Relaxed point defects in Ca6Si2O (P21/c)

Each is one defect in a periodic cell, named by the atoms that it adds and removes. Nearby atoms may have rearranged, and its site needn't be the most stable one. Unless it was free, the lattice is the bulk crystal's, which may come from another functional.

K in place of one Ca atom (Ca35KO6Si12, atomic moments summing to 0.3 μB), relaxed in r2SCAN:
54
Lattice="6.7694 6.8818 -0.0024 6.7825 0 9.6078 6.7563 -6.8818 -9.6127" pbc="T T T"
Si 6.774 -3.614 -7.204
Ca 10.56 -3.348 -7.194
Si 9.942 -0.318 -7.189
K 13.105 -0.027 -7.176
Ca 8.819 -5.372 -5.167
Ca 8.197 -2.032 -5.146
Ca 8.76 1.483 -5.137
O 10.138 -3.465 -4.813
Ca 12.097 -4.856 -4.517
Ca 11.431 -1.524 -4.469
Ca 12.03 2.098 -4.5
Si 13.467 -3.113 -2.482
Si 16.902 0.231 -2.451
Ca 9.722 3.371 -2.452
Ca 9.707 -3.594 -2.45
Si 6.719 -3.214 -2.427
Ca 7.195 -0.072 -2.371
Si 10.231 0.288 -2.426
Ca 13.935 -0.048 -2.314
Ca 12.23 -4.919 -0.352
Ca 18.396 -1.358 -0.39
Ca 4.843 -1.398 -0.344
Ca 11.62 -1.418 -0.341
Ca 5.401 1.968 -0.326
Ca 12.161 1.954 -0.302
O 6.779 -0.009 -0.02
O 13.53 0.004 -0.009
Ca 8.134 -1.972 0.302
Ca 14.934 -1.95 0.323
Ca 8.689 1.408 0.327
Ca 8.098 4.929 0.33
Ca 1.914 1.359 0.357
Ca 15.462 1.393 0.361
Si 10.119 -0.279 2.349
Ca 6.369 0.052 2.346
Ca 10.578 -3.35 2.415
Si 3.382 -0.266 2.423
Ca 13.155 0.031 2.358
Si 6.826 3.136 2.422
Si 13.576 3.19 2.385
Ca 10.6 3.544 2.421
Ca 8.231 -2.059 4.435
Ca 8.821 1.453 4.421
Ca 8.271 4.784 4.464
O 10.157 -3.428 4.788
O 10.166 3.43 4.783
Ca 11.523 -1.465 5.096
Ca 12.094 2.028 5.114
Ca 11.542 5.388 5.115
Ca 7.282 -0.116 7.186
Si 10.248 0.278 7.2
Ca 9.73 3.333 7.152
Si 13.521 3.671 7.178
O 6.821 0.021 9.409

K in place of one Ca atom (Ca35KO6Si12, charge -1), relaxed in r2SCAN:
54
Lattice="6.7694 6.8818 -0.0024 6.7825 0 9.6078 6.7563 -6.8818 -9.6127" pbc="T T T"
Ca 10.612 -3.29 -7.164
Ca 13.124 0.07 -7.234
Si 6.779 -3.784 -7.081
Si 10.184 -0.156 -7.123
Ca 8.753 -5.382 -5.146
Ca 8.226 -2.029 -5.141
Ca 8.745 1.497 -5.116
O 10.149 -3.43 -4.823
O 10.134 3.437 -4.799
Ca 12.039 -4.883 -4.526
Ca 12.045 1.981 -4.488
Ca 11.527 -1.486 -4.44
Ca 9.744 -3.541 -2.455
Si 13.447 -3.242 -2.502
Ca 9.706 3.364 -2.463
Si 6.736 -3.164 -2.442
Ca 7.185 -0.089 -2.36
Si 10.163 0.261 -2.375
Si 16.994 0.283 -2.412
Ca 14.006 -0.108 -2.328
Ca 18.402 -1.391 -0.368
Ca 12.159 2.026 -0.373
Ca 12.18 -4.919 -0.31
Ca 4.846 -1.393 -0.347
Ca 11.646 -1.378 -0.335
Ca 5.413 1.986 -0.328
O 0.018 -0.003 0
O 6.769 -0.007 -0.004
O 13.429 0.165 -0.037
Ca 8.162 -1.965 0.313
K 15.004 -1.983 0.303
Ca 8.694 1.393 0.336
Ca 15.453 1.371 0.345
Ca 8.148 4.919 0.313
Ca 1.94 1.396 0.391
Ca 6.334 0.044 2.343
Ca 13.089 0.108 2.316
Si 3.339 -0.299 2.414
Si 10.103 -0.29 2.391
Si 6.845 3.165 2.393
Si 13.566 3.216 2.409
Ca 10.604 -3.419 2.453
Ca 10.575 3.534 2.455
Ca 8.25 -2.022 4.464
Ca 8.771 1.483 4.457
Ca 8.22 4.828 4.493
O 10.153 3.427 4.819
Ca 11.557 -1.519 5.097
Ca 12.063 2.024 5.138
Ca 11.531 5.377 5.146
Ca 7.216 -0.041 7.247
Si 10.206 0.247 7.192
Ca 9.7 3.322 7.176
Si 13.507 3.707 7.168

K in place of one Ca atom (Ca35KO6Si12, charge +1), loosely relaxed in r2SCAN:
54
Lattice="6.7694 6.8818 -0.0024 6.7825 0 9.6078 6.7563 -6.8818 -9.6127" pbc="T T T"
Si 10.022 -0.192 -7.219
Ca 12.994 0.204 -7.208
Si 6.628 -3.539 -7.104
Ca 10.581 -3.271 -7.131
Ca 8.744 -5.331 -5.154
Ca 8.19 -1.948 -5.166
Ca 8.717 1.551 -5.079
O 10.103 -3.371 -4.821
Ca 12.03 -4.79 -4.473
Ca 11.986 2.125 -4.463
Ca 11.459 -1.418 -4.431
Ca 9.627 -3.456 -2.482
Si 6.651 -3.15 -2.379
Si 13.38 -3.043 -2.44
Si 10.115 0.338 -2.396
Si 16.911 0.352 -2.41
Ca 9.703 3.456 -2.383
Ca 7.095 -0.063 -2.35
Ca 13.91 0.031 -2.339
Ca 12.014 -4.78 -0.394
Ca 18.279 -1.388 -0.383
Ca 4.752 -1.426 -0.311
Ca 11.545 -1.308 -0.342
Ca 5.348 1.957 -0.338
Ca 12.007 2.065 -0.303
O 6.696 0.049 -0.018
O 13.46 0.078 0.012
O 10.101 3.498 0.012
Ca 8.078 -1.861 0.309
Ca 8.672 1.531 0.283
Ca 15.341 1.49 0.342
K 1.847 1.585 0.301
Ca 14.798 -1.866 0.37
Ca 8.225 4.87 0.388
Si 10.027 -0.216 2.314
Ca 6.304 0.11 2.337
Ca 10.471 -3.31 2.443
Ca 13.02 0.169 2.353
Si 6.787 3.197 2.402
Si 13.528 3.265 2.409
Ca 10.555 3.576 2.401
Si 3.327 -0.267 2.475
Ca 8.781 1.519 4.41
Ca 8.192 4.903 4.433
Ca 8.202 -1.991 4.492
O 10.085 -3.383 4.811
O 10.096 3.475 4.818
Ca 11.512 -1.473 5.04
Ca 11.452 5.445 5.128
Ca 12.03 2.11 5.172
Si 10.232 0.261 7.122
Ca 9.596 3.373 7.124
Ca 7.237 -0.057 7.198
Si 13.478 3.778 7.235

One Ca vacancy (Ca47O8Si16), relaxed in r2SCAN:
71
Lattice="-13.5388 0 0.0049 -6.7563 6.8818 9.6127 13.5126 0 -19.2254" pbc="T T T"
O 6.682 0.016 -19.197
Ca -0.157 0.416 -16.976
Ca 6.247 0.112 -16.831
Ca 8.735 1.491 -14.722
Ca 2.007 1.461 -14.533
O 3.37 3.408 -14.354
O 10.091 3.418 -14.413
Ca -1.493 2.036 -14.083
Ca 5.293 2.03 -14.012
Si -3.289 0.284 -11.98
Ca -3.85 3.361 -12.045
Ca 2.941 3.411 -11.992
Si -0.086 3.751 -12.022
Si 6.718 3.758 -11.991
Si 3.413 0.309 -11.947
Ca -1.998 5.513 -9.97
Ca 4.807 5.586 -9.999
Ca -1.352 1.992 -9.941
Ca 5.428 1.955 -9.923
O -0.027 0 -9.583
O 6.642 6.845 -9.631
Ca 1.317 4.944 -9.27
Ca -4.822 1.378 -9.226
Ca 1.934 1.39 -9.238
Ca -5.459 4.998 -9.164
Ca -0.491 0.082 -7.249
Si -6.641 3.027 -7.15
Si 0.077 3.145 -7.196
Ca 3.896 3.641 -7.193
Si 3.395 6.705 -7.201
Ca -2.883 3.651 -7.132
Si -3.475 6.69 -7.127
Ca -4.646 1.479 -5.219
Ca 2.09 1.469 -5.218
Ca -5.314 4.842 -5.167
Ca 1.466 4.844 -5.165
O -3.364 3.427 -4.788
O -10.116 3.484 -4.841
Ca -8.202 2.116 -4.519
Ca -8.772 5.475 -4.522
Ca -1.396 2.036 -4.407
Ca -2.021 5.403 -4.383
Si -9.819 0.3 -2.612
Si -3.492 0.201 -2.502
Ca -10.564 3.315 -2.502
Ca -3.905 3.26 -2.453
Si -0.016 3.751 -2.432
Si -6.908 3.694 -2.325
Ca -6.352 6.75 -2.304
Ca 0.511 6.767 -2.319
Ca 0.771 0.051 -2.167
Ca -8.277 1.885 -0.272
Ca -1.23 2 -0.34
Ca -8.689 5.496 -0.278
Ca -1.949 5.467 -0.343
O -13.516 6.835 0.007
Ca -4.888 1.392 0.33
Ca -12.205 4.827 0.336
Ca -5.416 4.915 0.359
Ca -13.952 6.845 2.304
Si -6.819 3.205 2.429
Ca -2.999 3.435 2.426
Si -10.257 6.446 2.381
Si -3.434 6.535 2.36
Ca -9.876 3.296 2.511
Si -13.6 3.453 2.587
Ca -5.294 4.861 4.492
Ca -11.956 4.87 4.585
Ca -15.509 5.274 4.999
Ca -8.686 5.354 5.153
Ca -13.223 6.848 7.298

One interstitial H atom (Ca24HO4Si8), relaxed in r2SCAN with the lattice free:
37
Lattice="-6.7379 -0.0003 9.596 0.0191 6.8838 9.5975 -0.0114 6.8773 -9.5928" pbc="T T T"
Ca -0.426 6.983 -7.285
Ca -1.982 5.427 -4.501
Ca -1.405 8.939 -4.48
Si -0.08 3.743 -2.413
Si -3.273 7.129 -2.404
Ca -1.315 1.926 -0.367
Ca -1.842 5.485 -0.367
Ca -1.325 8.844 -0.375
H -3.336 3.438 -0.047
O -6.71 6.877 -0.045
Ca -4.779 8.268 0.316
Si -3.423 6.531 2.336
Ca -0.415 6.948 2.31
Ca -2.919 3.504 2.443
Ca -2.825 10.458 2.397
Ca -5.272 4.824 4.402
Ca -4.668 8.355 4.395
O -3.312 10.332 4.729
O -3.34 3.428 4.775
Ca -1.985 5.406 5.11
Ca -1.381 8.937 5.103
Ca -3.827 3.303 7.107
Ca -3.733 10.256 7.061
Ca -6.238 6.812 7.195
Si -3.229 7.229 7.169
Si -6.704 10.58 7.174
Ca -1.873 5.492 9.188
O -6.695 6.88 9.55
Ca -5.328 4.917 9.879
Ca -4.81 8.276 9.871
Ca -5.338 11.834 9.872
Si -6.686 3.18 11.926
Si -3.379 6.631 11.909
Si -6.572 10.017 11.918
Ca -5.247 4.821 13.985
Ca -4.67 8.334 14.006
Ca -6.226 6.778 16.789

One interstitial H atom (Ca36HO6Si12, charge -1), loosely relaxed in r2SCAN:
55
Lattice="6.7694 6.8818 -0.0024 6.7825 0 9.6078 6.7563 -6.8818 -9.6127" pbc="T T T"
Ca 10.898 -3.208 -7.267
Ca 13.031 0.135 -7.28
Si 6.739 -3.695 -7.196
Si 10.066 -0.231 -7.222
Ca 8.818 -5.364 -5.223
Ca 8.263 -2.046 -5.214
Ca 8.757 1.476 -5.085
O 10.184 -3.412 -4.86
O 10.137 3.417 -4.794
Ca 12.134 -4.844 -4.484
Ca 12.068 2.041 -4.47
Ca 11.52 -1.477 -4.441
Ca 9.698 -3.526 -2.493
Si 16.91 0.35 -2.521
Si 6.703 -3.198 -2.403
Si 13.456 -3.123 -2.403
Ca 13.968 -0.054 -2.366
Si 10.168 0.266 -2.392
Ca 9.693 3.375 -2.409
Ca 7.139 -0.1 -2.345
Ca 18.228 -1.228 -0.501
Ca 12.191 -4.87 -0.363
Ca 4.756 -1.355 -0.275
Ca 11.592 -1.398 -0.325
Ca 12.156 1.965 -0.321
Ca 5.462 2.113 -0.259
O 13.494 -6.852 -0.023
O 6.754 -0.033 0.006
O 13.525 0.001 -0.002
Ca 8.092 -1.998 0.296
Ca 14.864 -2.006 0.345
Ca 15.442 1.402 0.308
Ca 1.958 1.33 0.378
Ca 8.709 1.31 0.362
Ca 7.81 4.75 0.427
H 5.603 4.159 0.678
Ca 10.553 -3.396 2.438
Si 3.328 -0.333 2.409
Si 10.121 -0.347 2.397
Ca 6.347 0.024 2.378
Ca 13.089 0.089 2.353
Si 13.558 3.167 2.401
Ca 10.504 3.498 2.458
Si 7.08 2.903 2.67
Ca 8.227 -2.078 4.471
Ca 8.864 1.396 4.533
Ca 8.245 4.838 4.511
O 10.189 3.421 4.846
Ca 11.552 -1.521 5.103
Ca 12.094 2.038 5.137
Ca 11.533 5.383 5.134
Si 13.514 3.697 7.145
Si 10.267 0.264 7.19
Ca 9.692 3.295 7.168
Ca 7.289 -0.138 7.273

One interstitial H atom (Ca72HO12Si24, charge +1), relaxed in r2SCAN:
109
Lattice="-6.7825 6.8818 -9.6078 -6.7825 -6.8818 -9.6078 -13.5257 6.8818 9.6151" pbc="T T T"
Ca -14.008 0.075 -16.871
Ca -12.107 -2.044 -14.753
Ca -11.562 1.47 -14.739
O -10.189 3.43 -14.414
Ca -15.024 2.033 -14.061
Ca -10.643 -3.529 -12.063
Ca -17.401 3.345 -12.054
Ca -10.636 3.346 -12.057
Ca -13.103 -0.092 -11.958
Si -10.112 0.269 -12.018
Si -20.396 3.719 -12.004
Si -13.623 3.72 -12.017
Ca -8.164 -4.928 -9.954
Ca -8.714 -1.402 -9.956
Ca -22.247 5.485 -9.964
Ca -15.474 5.486 -9.965
Ca -8.707 5.481 -9.974
Ca -14.921 1.959 -9.941
Ca -8.154 1.957 -9.947
O -13.555 0 -9.603
O -6.785 -0.006 -9.612
Ca -12.182 -1.958 -9.269
Ca -11.63 1.399 -9.253
Ca -18.95 4.929 -9.27
Ca -12.183 4.926 -9.276
Ca -18.398 1.405 -9.244
Si -6.67 -3.728 -7.261
Ca -7.237 0.094 -7.251
Ca -14.002 6.977 -7.259
Ca -9.688 -3.352 -7.161
Si -17.003 -0.283 -7.187
Si -10.216 -0.285 -7.212
Ca -14.013 0.085 -7.247
Si -20.27 3.174 -7.193
Si -13.482 3.165 -7.201
Si -6.709 3.166 -7.214
Ca -16.468 3.54 -7.16
Ca -9.704 3.54 -7.163
Si -16.993 6.617 -7.2
Si -10.213 6.609 -7.21
Si -23.757 6.665 -7.24
Ca -20.767 6.973 -7.247
Ca -12.09 -2.044 -5.155
Ca -5.334 -2.046 -5.152
Ca -11.517 1.478 -5.157
Ca -4.736 1.472 -5.17
Ca -18.843 4.854 -5.154
Ca -12.081 4.851 -5.156
Ca -18.292 1.498 -5.132
Ca -18.306 8.36 -5.143
Ca -11.527 8.365 -5.147
O -10.155 -3.442 -4.807
O -10.167 3.445 -4.802
O -23.689 3.453 -4.807
O -16.916 3.456 -4.804
O -16.941 10.315 -4.797
Ca -8.805 -1.474 -4.453
Ca -8.232 2.047 -4.456
Ca -14.988 2.05 -4.458
Ca -22.325 5.408 -4.461
Ca -15.542 5.415 -4.479
Ca -8.795 5.402 -4.463
Ca -14.997 8.93 -4.466
Ca -15.586 -1.468 -4.441
Ca -21.758 2.061 -4.439
Ca -21.788 8.914 -4.449
Ca -17.32 3.4 -2.483
Ca -13.085 -0.091 -2.36
Ca -6.309 -0.081 -2.363
Si -16.847 0.349 -2.368
Si -10.105 0.289 -2.398
Si -3.319 0.287 -2.424
Ca -10.633 3.355 -2.448
Si -20.297 3.699 -2.372
Si -13.651 3.732 -2.35
Si -6.838 3.725 -2.403
Ca -19.864 6.795 -2.356
Si -16.874 7.102 -2.364
Si -10.109 7.158 -2.4
Ca -17.384 10.189 -2.444
Si -20.361 10.594 -2.41
Ca -13.096 6.811 -2.348
Ca -8.694 5.481 -0.352
Ca -14.903 1.921 -0.309
Ca -8.139 1.961 -0.34
Ca -15.414 5.485 -0.3
Ca -14.908 8.852 -0.313
O -13.538 0.009 0.001
O -6.767 0.003 -0.007
H -16.924 3.443 0.002
O -13.544 6.89 0.018
Ca -18.434 1.4 0.304
Ca -11.608 1.405 0.345
Ca -4.845 1.404 0.35
Ca -12.158 4.932 0.343
Ca -18.944 4.965 0.313
Ca -18.94 11.797 0.318
Ca -18.384 8.283 0.36
Si -13.552 3.187 2.376
Si -6.701 3.16 2.399
Si -17 6.538 2.372
Ca -13.991 6.976 2.377
Ca -16.464 10.461 2.448
Ca -16.53 3.485 2.487
Ca -9.678 3.533 2.452
Ca -12.089 4.825 4.443
Ca -15.555 5.388 5.136
Ca -13.074 6.792 7.235
O -13.521 6.878 9.594

One interstitial N atom (Ca36NO6Si12, charge -1), relaxed in r2SCAN:
55
Lattice="6.7694 6.8818 -0.0024 6.7825 0 9.6078 6.7563 -6.8818 -9.6127" pbc="T T T"
Ca 10.55 -3.351 -7.269
Ca 13.134 0.095 -7.283
Si 6.788 -3.657 -7.188
Si 10.113 -0.201 -7.193
Ca 8.774 -5.391 -5.129
Ca 8.243 -2.028 -5.122
Ca 8.747 1.498 -5.103
O 10.133 -3.445 -4.803
O 10.146 3.439 -4.808
Ca 12.056 -4.845 -4.518
Ca 11.522 -1.5 -4.529
Ca 12.059 2.014 -4.496
Ca 9.727 -3.535 -2.448
Si 6.715 -3.196 -2.418
Si 13.472 -3.214 -2.428
Ca 13.959 -0.096 -2.356
Si 10.194 0.24 -2.39
Si 16.965 0.237 -2.393
Ca 9.738 3.375 -2.449
Ca 7.169 -0.046 -2.347
Ca 12.147 -4.981 -0.324
Ca 18.326 -1.524 -0.303
Ca 4.864 -1.402 -0.329
Ca 11.663 -1.447 -0.328
Ca 12.148 1.943 -0.322
Ca 5.283 2.022 -0.293
O 6.77 -0.014 0.005
O 13.537 0.008 -0.016
N 3.384 3.438 -0.003
O 6.766 6.879 -0.004
Ca 15.025 -2.027 0.286
Ca 8.159 -1.95 0.314
Ca 8.644 1.441 0.321
Ca 15.441 1.398 0.322
Ca 1.984 1.518 0.295
Ca 8.159 4.978 0.316
Ca 13.139 0.041 2.337
Ca 6.348 0.093 2.345
Ca 10.567 -3.38 2.443
Si 3.342 -0.244 2.386
Si 10.113 -0.245 2.383
Si 6.838 3.208 2.421
Si 13.59 3.194 2.41
Ca 10.579 3.529 2.436
Ca 8.246 -2.019 4.488
Ca 8.785 1.495 4.519
Ca 8.252 4.839 4.507
O 10.175 3.439 4.79
Ca 11.558 -1.504 5.093
Ca 12.065 2.022 5.112
Ca 11.533 5.385 5.12
Si 10.196 0.196 7.183
Si 13.519 3.65 7.179
Ca 7.174 -0.1 7.274
Ca 9.759 3.346 7.257

One interstitial F atom (Ca36FO6Si12, charge -1), loosely relaxed in r2SCAN:
55
Lattice="6.7694 6.8818 -0.0024 6.7825 0 9.6078 6.7563 -6.8818 -9.6127" pbc="T T T"
F 12.536 -1.793 -8.332
Ca 12.882 0.228 -7.341
Si 6.719 -3.639 -7.223
Ca 10.975 -3.085 -7.22
Si 9.91 -0.163 -7.16
Ca 8.829 -5.363 -5.292
Ca 8.268 -2.036 -5.234
Ca 8.736 1.503 -5.034
O 10.21 -3.396 -4.886
O 10.132 3.432 -4.772
Ca 12.168 -4.845 -4.521
Ca 12.063 2.062 -4.464
Ca 11.509 -1.448 -4.361
Ca 9.691 -3.546 -2.525
Si 13.5 -3.073 -2.454
Si 16.924 0.353 -2.545
Si 6.716 -3.221 -2.399
Ca 7.157 -0.152 -2.351
Ca 13.991 -0.02 -2.378
Si 10.165 0.283 -2.355
Ca 9.691 3.38 -2.387
Ca 18.316 -1.245 -0.576
Ca 12.229 -4.809 -0.457
Ca 4.791 -1.431 -0.277
Ca 11.628 -1.394 -0.298
Ca 5.416 1.911 -0.292
Ca 12.153 1.943 -0.315
O 13.57 -6.662 -0.136
O 6.762 -0.069 -0.005
O 13.552 0.023 -0.014
Ca 8.15 -1.987 0.275
Ca 15.464 1.427 0.29
Ca 14.929 -1.942 0.357
Ca 8.692 1.339 0.381
Ca 1.961 1.411 0.416
Ca 7.922 4.846 0.515
Ca 10.526 -3.405 2.435
Si 3.329 -0.369 2.372
Si 10.175 -0.353 2.39
Ca 6.371 -0.074 2.379
Ca 13.155 0.116 2.363
Si 13.566 3.225 2.399
Ca 10.527 3.454 2.465
Si 7.113 2.762 2.609
Ca 8.237 -2.077 4.488
Ca 8.884 1.373 4.499
Ca 8.223 4.82 4.458
O 10.195 3.421 4.839
Ca 11.562 -1.51 5.078
Ca 11.532 5.386 5.122
Ca 12.107 2.053 5.166
Si 10.32 0.273 7.203
Ca 9.714 3.321 7.155
Si 13.485 3.716 7.24
Ca 7.353 -0.098 7.266

One interstitial F atom (Ca36FO6Si12, atomic moments summing to 0.3 μB), loosely relaxed in r2SCAN:
55
Lattice="6.7694 6.8818 -0.0024 6.7825 0 9.6078 6.7563 -6.8818 -9.6127" pbc="T T T"
Si 6.893 -3.726 -7.231
Si 10.142 -0.295 -7.233
Ca 13.201 0.004 -7.224
Ca 10.71 -3.333 -7.136
Ca 8.259 -2.073 -5.174
Ca 8.779 1.482 -5.168
Ca 8.792 -5.412 -5.075
O 3.389 -3.448 -4.813
O 10.185 -3.43 -4.776
Ca 12.088 2.033 -4.461
Ca 11.511 -1.464 -4.436
Ca 12.074 -4.823 -4.349
Ca 9.666 3.296 -2.466
Ca 9.711 -3.503 -2.386
Si 6.724 -3.227 -2.379
Si 13.49 -3.147 -2.357
Ca 7.286 -0.223 -2.375
Si 10.209 0.266 -2.381
Si 16.959 0.306 -2.365
Ca 13.962 -0.038 -2.339
Ca 5.578 2.009 -0.624
Ca 4.853 -1.458 -0.401
Ca 18.43 -1.305 -0.395
Ca 12.266 -4.905 -0.258
Ca 11.599 -1.4 -0.314
Ca 12.148 1.939 -0.277
O 0.055 -0.005 0.004
O 6.732 0.005 -0.018
O 13.547 -0.007 0.01
Ca 14.912 -1.92 0.298
Ca 15.479 1.424 0.348
Ca 8.157 4.883 0.337
Ca 8.7 1.337 0.408
Ca 8.091 -1.951 0.483
Ca 2.098 1.295 0.468
F 4.224 1.829 1.037
Ca 5.872 0.354 2.228
Si 10.187 -0.301 2.408
Ca 13.14 0.046 2.365
Si 13.565 3.095 2.43
Si 6.902 3.201 2.43
Ca 10.67 -3.352 2.461
Ca 10.547 3.502 2.479
Si 3.051 -0.535 2.616
Ca 8.18 -2.013 4.38
Ca 8.74 1.446 4.373
Ca 8.192 4.793 4.555
O 10.134 3.362 4.837
Ca 12.087 2.016 5.12
Ca 11.488 5.417 5.115
Ca 11.518 -1.485 5.155
Ca 9.681 3.316 7.095
Si 13.51 3.843 7.077
Si 10.264 0.307 7.227
Ca 7.296 -0.032 7.269

One interstitial F atom (Ca72FO12Si24, charge +1), relaxed in r2SCAN:
109
Lattice="-6.7825 6.8818 -9.6078 -6.7825 -6.8818 -9.6078 -13.5257 6.8818 9.6151" pbc="T T T"
Ca -14 0.08 -16.869
Ca -12.108 -2.045 -14.75
Ca -11.56 1.471 -14.737
O -10.188 3.429 -14.417
Ca -15.025 2.032 -14.055
Ca -10.644 -3.53 -12.058
Ca -17.404 3.344 -12.05
Ca -10.629 3.345 -12.054
Ca -13.099 -0.091 -11.955
Si -10.108 0.267 -12.012
Si -20.398 3.719 -11.999
Si -13.618 3.716 -12.012
Ca -8.161 -4.929 -9.951
Ca -8.707 -1.407 -9.951
Ca -22.244 5.482 -9.961
Ca -15.472 5.483 -9.961
Ca -8.703 5.48 -9.97
Ca -14.922 1.958 -9.938
Ca -8.152 1.953 -9.941
O -13.554 -0.001 -9.599
Ca -12.181 -1.959 -9.265
Ca -18.95 4.93 -9.269
Ca -12.181 4.924 -9.272
Ca -18.399 1.403 -9.241
Ca -11.63 1.399 -9.249
Si -6.669 -3.721 -7.262
Ca -14.003 6.973 -7.255
Ca -9.689 -3.353 -7.157
Si -17.003 -0.284 -7.182
Si -10.213 -0.285 -7.209
Ca -14.014 0.084 -7.243
Ca -7.229 0.084 -7.249
Si -20.267 3.175 -7.19
Si -13.484 3.166 -7.198
Si -6.705 3.163 -7.212
Ca -16.473 3.538 -7.156
Ca -9.698 3.539 -7.16
Si -16.995 6.616 -7.198
Si -10.207 6.61 -7.205
Si -23.759 6.67 -7.242
Ca -20.766 6.97 -7.243
Ca -11.515 1.476 -5.155
Ca -4.735 1.474 -5.165
Ca -12.077 4.851 -5.155
Ca -12.089 -2.043 -5.149
Ca -5.332 -2.047 -5.148
Ca -18.29 1.495 -5.121
Ca -18.842 4.849 -5.143
Ca -18.303 8.355 -5.138
Ca -11.527 8.363 -5.142
O -10.155 -3.443 -4.802
O -10.165 3.443 -4.8
O -23.688 3.455 -4.802
O -16.915 3.453 -4.793
O -16.94 10.31 -4.793
Ca -14.987 2.047 -4.454
Ca -8.231 2.044 -4.453
Ca -22.325 5.409 -4.456
Ca -15.542 5.411 -4.472
Ca -8.793 5.401 -4.461
Ca -21.786 8.915 -4.452
Ca -14.994 8.927 -4.461
Ca -15.584 -1.473 -4.438
Ca -8.804 -1.476 -4.448
Ca -21.758 2.06 -4.436
Ca -17.308 3.393 -2.468
Ca -13.091 -0.083 -2.354
Ca -6.306 -0.083 -2.359
Si -16.847 0.338 -2.368
Si -10.107 0.286 -2.394
Si -3.317 0.285 -2.421
Ca -10.631 3.353 -2.446
Si -20.289 3.695 -2.369
Si -6.838 3.724 -2.399
Ca -19.862 6.794 -2.352
Si -16.87 7.095 -2.353
Si -10.112 7.155 -2.398
Ca -17.382 10.188 -2.44
Si -20.36 10.591 -2.405
Si -13.652 3.722 -2.34
Ca -13.101 6.803 -2.342
Ca -14.918 1.922 -0.293
Ca -8.139 1.959 -0.337
Ca -15.415 5.473 -0.287
Ca -8.694 5.479 -0.35
Ca -14.911 8.846 -0.308
O -20.298 0 -0.011
O -13.542 0.013 0.006
O -6.766 0.001 -0.002
F -16.925 3.436 0.008
O -20.304 6.87 0.007
O -13.547 6.884 0.023
Ca -18.428 1.412 0.299
Ca -11.614 1.408 0.348
Ca -12.158 4.93 0.349
Ca -18.928 4.96 0.306
Ca -18.935 11.802 0.321
Ca -4.844 1.403 0.355
Ca -18.383 8.282 0.365
Si -13.557 3.187 2.382
Si -6.699 3.158 2.405
Si -16.997 6.544 2.379
Ca -13.99 6.976 2.381
Ca -16.537 3.489 2.48
Ca -9.676 3.53 2.456
Ca -16.464 10.459 2.453
Ca -12.088 4.823 4.448
Ca -15.555 5.387 5.134
Ca -13.073 6.789 7.239

One interstitial Cl atom (Ca36ClO6Si12, charge -1), relaxed in r2SCAN:
55
Lattice="6.7694 6.8818 -0.0024 6.7825 0 9.6078 6.7563 -6.8818 -9.6127" pbc="T T T"
Ca 13.201 0.372 -7.269
Cl 8.62 -4.22 -7.247
Si 10.195 -0.231 -7.226
Ca 11.03 -3.21 -7.147
Ca 8.194 -2.186 -5.353
Ca 8.749 1.392 -5.077
Ca 9.135 -5.584 -5.021
O 10.335 -3.427 -4.796
Ca 12.009 2.13 -4.597
Ca 11.505 -1.397 -4.45
Ca 12.226 -4.78 -4.412
Ca 9.738 -3.451 -2.49
Si 6.742 -3.236 -2.529
Ca 9.681 3.379 -2.461
Si 13.565 -3.145 -2.368
Ca 7.154 -0.232 -2.447
Ca 13.982 -0.093 -2.381
Si 10.178 0.253 -2.383
Si 17.057 0.309 -2.405
Ca 12.186 1.949 -0.447
Ca 5.531 1.967 -0.391
Ca 12.14 -4.782 -0.257
Ca 4.831 -1.442 -0.321
Ca 18.409 -1.307 -0.325
Ca 11.592 -1.422 -0.186
O 6.761 -0.047 -0.082
O 13.599 -6.743 0.047
O 13.547 0.049 -0.05
Ca 8.081 -1.988 0.207
Ca 2.202 1.233 0.157
Ca 8.72 1.341 0.249
Ca 15.473 1.333 0.242
Ca 14.868 -2.027 0.45
Ca 8.131 4.907 0.381
Si 12.719 -2.89 2.324
Si 3.4 -0.508 2.345
Ca 6.424 0.012 2.331
Ca 12.999 0.119 2.318
Ca 10.05 -3.375 2.43
Si 9.882 -0.216 2.395
Si 7.058 3.035 2.383
Si 13.573 3.204 2.401
Ca 10.549 3.336 2.417
Ca 8.254 4.813 4.374
Ca 8.814 1.458 4.532
Ca 8.16 -2.009 4.576
O 10.179 3.418 4.819
O 16.771 3.41 4.834
Ca 11.482 -1.517 4.883
Ca 11.546 5.377 5.054
Ca 12.086 2.041 5.173
Si 10.237 0.224 7.168
Ca 9.788 3.431 7.158
Si 13.451 3.801 7.19
Ca 7.162 -0.015 7.295
